Relaxed structures: P63/mmc K3Bi(0001) on Fm-3m Tl2PtCl6(111)

4 cells of K3Bi(0001) on 3 of Tl2PtCl6(111), with [2-1-10] along [1-21]; the film is strained by −3.1% and −3.1% in the plane and +1.1% along its normal. The learned potential PET-MAD placed the film on the substrate, for up to three pairs of terminations. DFT then relaxed up to 6 Å on each side of the interface, with the rest of the substrate held and the rest of the film rigid, and the same atoms of each slab alone.

The interface (20 Bi, 72 Cl, 60 K, 12 Pt and 24 Tl atoms), relaxed in r2SCAN+rVV10:
188
Lattice="0 11.8771 0 -10.2858 -5.9385 0 0 0 61.44" pbc="T T F"
Cl -6.854 -1.913 6.793
Cl -8.508 0.952 6.789
Cl -5.2 0.954 6.789
Cl -1.651 0.952 6.789
Cl -10.283 4.026 6.793
Cl -3.426 4.026 6.793
Cl -8.629 6.892 6.789
Cl -5.079 6.891 6.789
Cl -1.772 6.892 6.789
Tl -10.271 -1.982 6.89
Tl -6.842 3.957 6.89
Tl -3.414 9.895 6.89
Pt -6.856 -0.002 8.124
Pt -10.284 5.936 8.124
Pt -3.427 5.936 8.124
Tl -6.858 -3.96 9.544
Cl -8.503 -0.951 9.484
Cl -5.216 -0.952 9.493
Cl -1.646 -0.951 9.484
Cl -6.864 1.898 9.488
Cl -0.006 1.898 9.488
Tl -3.429 1.979 9.544
Cl -8.645 4.986 9.493
Cl -5.074 4.987 9.484
Cl -1.787 4.986 9.493
Cl -3.435 7.836 9.488
Tl 0 7.917 9.544
Cl -8.503 -3.009 12.423
Cl -5.212 -3.009 12.423
Tl -6.857 0 12.367
Tl 0 0 12.367
Cl -3.429 0.079 12.423
Cl -8.64 2.93 12.423
Cl -5.074 2.93 12.423
Cl -1.783 2.93 12.423
Tl -3.429 5.939 12.367
Cl -6.857 6.018 12.423
Cl 0 6.018 12.423
Cl -1.646 8.868 12.423
Pt -6.857 -3.959 13.767
Pt -3.429 1.979 13.767
Pt 0 7.918 13.767
Cl -8.503 -4.909 15.111
Cl -6.857 -2.059 15.111
Cl -8.64 1.029 15.111
Cl -5.074 1.029 15.111
Cl -1.783 1.029 15.111
Cl -3.429 3.88 15.111
Cl -5.212 6.968 15.111
Cl -1.646 6.968 15.111
Cl 0 9.818 15.111
Tl -3.429 -1.979 15.167
Tl -6.857 3.959 15.167
Tl 0 3.959 15.167
Tl -6.857 -3.959 17.966
Cl -8.64 -1.029 18.022
Cl -5.074 -1.029 18.022
Cl -1.783 -1.029 18.022
Tl -3.429 1.979 17.966
Cl -6.857 2.059 18.022
Cl 0 2.059 18.022
Cl -8.503 4.909 18.022
Cl -5.212 4.909 18.022
Cl -1.646 4.909 18.022
Tl 0 7.918 17.966
Cl -3.429 7.997 18.022
Pt -3.429 -1.979 19.366
Pt -6.857 3.959 19.366
Pt 0 3.959 19.366
Cl -8.64 -2.93 20.709
Cl -5.074 -2.93 20.709
Cl -3.429 -0.079 20.709
Cl -8.503 3.009 20.709
Cl -5.212 3.009 20.709
Cl -1.646 3.009 20.709
Cl -6.857 5.859 20.709
Cl 0 5.859 20.709
Cl -1.783 8.947 20.709
Tl -6.857 0 20.765
Tl 0 0 20.765
Tl -3.429 5.939 20.765
Cl -4.802 1.129 23.203
Tl -3.516 -1.875 23.408
Tl -6.758 3.823 23.434
Tl -10.24 -1.972 23.484
Cl -1.502 0.751 23.561
Cl -8.541 0.891 23.643
Cl -6.926 -1.857 23.721
Cl -10.063 3.904 23.818
Cl -3.443 4.153 23.782
Cl -8.54 6.827 23.752
Cl -1.757 6.923 23.845
Cl -5.039 6.971 23.787
Pt -6.925 0.05 25.034
Pt -10.21 5.851 25.093
Pt -3.473 5.99 25.224
Tl -3.523 1.685 25.524
Tl -6.826 -3.684 25.942
Tl -10.173 1.676 26.042
Cl -6.852 2.048 26.211
Cl -0.14 1.9 26.272
Cl -5.291 -0.863 26.431
Cl -1.599 10.744 26.406
Cl -1.884 4.951 26.621
Cl -5.223 5.083 26.596
Cl -3.474 7.906 26.624
Cl -8.6 5.068 26.67
Cl -8.852 -1.493 27.333
K -3.845 3.12 28.485
K -7.133 0.414 28.639
K -8.681 -4.407 28.703
K -3.448 -1.61 28.734
K -9.988 3.885 29.217
K -4.79 6.713 29.271
K -0.376 4.28 29.562
Bi -1.544 1.026 30.908
Bi -6.633 3.814 30.863
Bi -1.609 7.18 30.947
Bi -6.429 -2.254 31.012
K -4.912 0.904 31.857
K -8.63 1.012 32.422
K -8.341 6.811 32.443
K -3.152 4.222 32.479
K -3.017 9.804 32.611
K -6.639 -1.973 34.515
K -1.497 0.996 34.515
K -6.639 3.965 34.515
K -1.497 6.934 34.515
K -10.068 -1.973 36.349
Bi -8.354 0.996 36.349
K -4.926 0.996 36.349
K -10.068 3.966 36.349
Bi -3.212 3.966 36.349
Bi -8.354 6.935 36.349
K -4.926 6.935 36.349
Bi -3.212 9.904 36.349
K -6.64 -1.973 38.182
K -1.497 0.996 38.182
K -6.64 3.965 38.182
K -1.497 6.934 38.182
K -8.354 0.996 40.004
K -3.211 3.965 40.004
K -8.354 6.934 40.004
K -3.211 9.903 40.004
K -10.068 -1.974 41.836
Bi -6.638 -1.974 41.837
K -4.925 0.996 41.836
Bi -1.495 0.996 41.837
K -10.068 3.965 41.836
Bi -6.638 3.965 41.837
K -4.925 6.934 41.836
Bi -1.495 6.934 41.837
K -8.354 0.996 43.67
K -3.211 3.965 43.67
K -8.354 6.935 43.67
K -3.211 9.904 43.67
K -6.639 -1.973 45.492
K -1.497 0.996 45.492
K -6.639 3.965 45.492
K -1.497 6.934 45.492
K -10.068 -1.973 47.326
Bi -8.354 0.996 47.327
K -4.926 0.996 47.326
K -10.068 3.966 47.326
Bi -3.212 3.966 47.327
Bi -8.354 6.935 47.327
K -4.926 6.935 47.326
Bi -3.212 9.904 47.327
K -6.64 -1.973 49.16
K -1.497 0.996 49.16
K -6.64 3.965 49.16
K -1.497 6.934 49.16
K -8.354 0.995 51.001
K -3.211 3.964 51.001
K -8.354 6.933 51.001
K -3.211 9.902 51.001
K -10.062 -1.97 52.808
K -4.92 0.999 52.808
K -10.062 3.968 52.808
K -4.92 6.938 52.808
Bi -6.635 -1.974 52.876
Bi -1.492 0.995 52.876
Bi -6.635 3.964 52.876
Bi -1.492 6.933 52.876
K -8.353 1 54.698
K -3.21 3.969 54.698
K -8.353 6.939 54.698
K -3.21 9.908 54.698

The strained slab of P63/mmc K3Bi(0001) alone (20 Bi and 60 K atoms), relaxed in r2SCAN+rVV10:
80
Lattice="0 11.8771 0 -10.2858 -5.9385 0 0 0 40.32" pbc="T T F"
K -8.257 0.854 7.289
K -3.111 3.826 7.292
K -8.258 6.812 7.301
K -3.131 9.793 7.297
Bi -6.53 -2.103 9.134
Bi -1.388 0.869 9.133
Bi -6.535 3.835 9.133
Bi -1.389 6.805 9.138
K -9.965 3.835 9.225
K -4.82 6.798 9.229
K -9.961 -2.101 9.259
K -4.822 0.869 9.272
K -8.246 0.869 11
K -3.103 3.84 11.001
K -8.245 6.797 11
K -3.095 9.764 11.004
K -6.536 -2.106 12.848
K -1.393 0.864 12.848
K -6.536 3.833 12.848
K -1.393 6.802 12.848
K -9.965 -2.105 14.682
Bi -8.251 0.864 14.683
K -4.822 0.864 14.682
K -9.965 3.833 14.682
Bi -3.108 3.833 14.683
Bi -8.251 6.803 14.683
K -4.822 6.803 14.682
Bi -3.108 9.772 14.683
K -6.537 -2.106 16.516
K -1.393 0.864 16.516
K -6.537 3.833 16.516
K -1.393 6.802 16.516
K -8.25 0.863 18.337
K -3.107 3.833 18.337
K -8.25 6.802 18.337
K -3.107 9.771 18.337
K -9.965 -2.106 20.17
Bi -6.535 -2.106 20.17
K -4.822 0.863 20.17
Bi -1.392 0.863 20.17
K -9.965 3.833 20.17
Bi -6.535 3.833 20.17
K -4.822 6.802 20.17
Bi -1.392 6.802 20.17
K -8.25 0.864 22.004
K -3.107 3.833 22.004
K -8.25 6.802 22.004
K -3.107 9.772 22.004
K -6.536 -2.106 23.826
K -1.393 0.864 23.826
K -6.536 3.833 23.826
K -1.393 6.802 23.826
K -9.965 -2.105 25.659
Bi -8.251 0.864 25.66
K -4.822 0.864 25.659
K -9.965 3.833 25.659
Bi -3.108 3.833 25.66
Bi -8.251 6.803 25.66
K -4.822 6.803 25.659
Bi -3.108 9.772 25.66
K -6.537 -2.106 27.493
K -1.393 0.864 27.493
K -6.537 3.833 27.493
K -1.393 6.802 27.493
K -8.251 0.862 29.334
K -3.108 3.832 29.334
K -8.251 6.801 29.334
K -3.108 9.77 29.334
K -9.959 -2.102 31.141
K -4.816 0.867 31.141
K -9.959 3.836 31.141
K -4.816 6.806 31.141
Bi -6.532 -2.107 31.209
Bi -1.389 0.863 31.209
Bi -6.532 3.832 31.209
Bi -1.389 6.801 31.209
K -8.25 0.868 33.031
K -3.107 3.837 33.031
K -8.25 6.806 33.031
K -3.107 9.776 33.031
